Relaxed structures: Al0.8125Ga0.1875Sb/AlAs0.3125Sb0.6875 on InAs(110)

Each layer is strained to the substrate's lattice, and an alloy is one quasirandom cell.

A superlattice of the two layers (Al58As10Ga6Sb54), relaxed in r2SCAN:
128
Lattice="8.6069 0 0 0 12.172 0 0 0 34.4059" pbc="T T T"
Al 4.311 0.027 1.145
Al 8.599 0.035 1.084
Sb 2.154 4.566 1.132
Sb 6.454 4.56 1.078
Al 4.308 6.111 1.107
Sb 2.152 10.653 1.11
Al 8.603 6.102 1.166
Sb 6.455 10.655 1.154
Sb 0.002 1.528 3.296
Sb 4.3 1.518 3.342
Al 2.157 3.068 3.327
Al 6.448 3.06 3.292
Sb 0.002 7.621 3.343
Sb 4.301 7.605 3.317
Al 2.156 9.165 3.322
Al 6.45 9.15 3.341
Ga 4.306 0.025 5.522
Al 8.603 0.038 5.504
Sb 2.155 4.574 5.517
Sb 6.45 4.566 5.5
Ga 4.305 6.099 5.505
Al 8.605 6.108 5.52
Sb 2.155 10.67 5.515
Sb 6.45 10.666 5.521
Sb 4.305 1.533 7.695
Sb 8.596 1.543 7.701
Al 2.152 3.074 7.709
Ga 6.444 3.072 7.694
Sb 4.303 7.598 7.693
Sb 8.606 7.612 7.703
Al 2.156 9.147 7.694
Al 6.45 9.146 7.699
Al 4.306 0.022 9.881
Al 8.603 0.028 9.895
Sb 2.153 4.564 9.914
Sb 6.452 4.555 9.901
Al 4.305 6.105 9.902
Al 8.604 6.102 9.888
Sb 2.153 10.658 9.882
Sb 6.453 10.654 9.885
Sb 4.304 1.511 12.079
Sb 8.606 1.517 12.108
Al 2.156 3.053 12.108
Al 6.45 3.055 12.114
Sb 4.305 7.612 12.103
Sb 8.603 7.627 12.064
Al 2.155 9.166 12.085
Al 6.45 9.166 12.083
Al 0 6.099 14.227
Ga 4.305 0.044 14.276
Al 8.605 0.051 14.331
Sb 2.156 4.569 14.291
Sb 6.45 4.563 14.318
Ga 4.304 6.096 14.28
Sb 2.157 10.667 14.287
Sb 6.45 10.666 14.28
Sb 4.297 1.583 16.434
Sb 0.004 7.539 16.435
Al 2.149 9.106 16.443
Al 6.46 9.092 16.424
Sb -0.001 1.592 16.528
Sb 4.301 7.537 16.503
Ga 6.441 3.129 16.571
Al 2.158 3.159 16.557
Al 8.604 5.893 18.538
Al 4.312 12.165 18.545
As 2.154 4.565 18.601
As 6.459 4.559 18.635
Sb 2.143 10.641 18.608
Sb 6.464 10.64 18.57
Al 8.595 0.07 18.719
Al 4.314 5.951 18.675
Sb 4.32 1.608 20.633
Al 2.051 3.03 20.568
Sb 8.592 7.521 20.63
Al 6.349 8.983 20.633
As 8.584 1.616 20.668
Al 6.546 3.116 20.683
As 4.329 7.495 20.653
Al 2.267 8.95 20.666
Al 0.002 0.098 22.655
Sb 2.155 4.563 22.742
Al 4.409 6.033 22.67
Sb 2.147 10.641 22.73
Sb 6.463 10.645 22.723
Al 4.303 0.028 22.76
As 6.45 4.553 22.754
Al 8.497 5.971 22.762
Sb 4.324 1.6 24.9
Sb 8.592 1.594 24.896
Al 6.45 3.209 24.889
Sb 4.323 7.526 24.896
Sb 8.592 7.517 24.904
Al 2.139 9.083 24.884
Al 6.472 9.11 24.897
Al 2.163 3.135 24.988
Al 4.318 0.004 27.009
As 2.155 4.566 27.022
As 6.458 4.563 27.01
Al 8.605 5.895 27.009
Sb 2.146 10.638 27.041
Sb 6.465 10.643 27.044
Al 8.594 0.079 27.108
Al 4.314 5.959 27.086
Al 2.051 3.043 28.99
Sb 4.315 1.615 29.102
As 8.587 1.623 29.061
Al 6.545 3.117 29.062
As 4.326 7.489 29.072
Sb 8.597 7.514 29.107
Al 2.268 8.95 29.107
Al 6.35 8.97 29.094
Al 0 0.081 31.033
As 6.452 4.558 31.131
Al 4.408 6.037 31.095
Al 4.304 0.01 31.214
Sb 2.153 4.566 31.172
Sb 2.145 10.643 31.162
Sb 6.464 10.645 31.168
Al 8.498 5.979 31.254
Al 6.451 3.146 33.202
Sb 8.582 1.541 33.273
Al 2.156 3.049 33.346
Sb 4.325 7.586 33.287
Al 2.144 9.118 33.338
Sb 4.331 1.547 33.372
Sb 8.586 7.58 33.377
Al 6.463 9.159 33.373
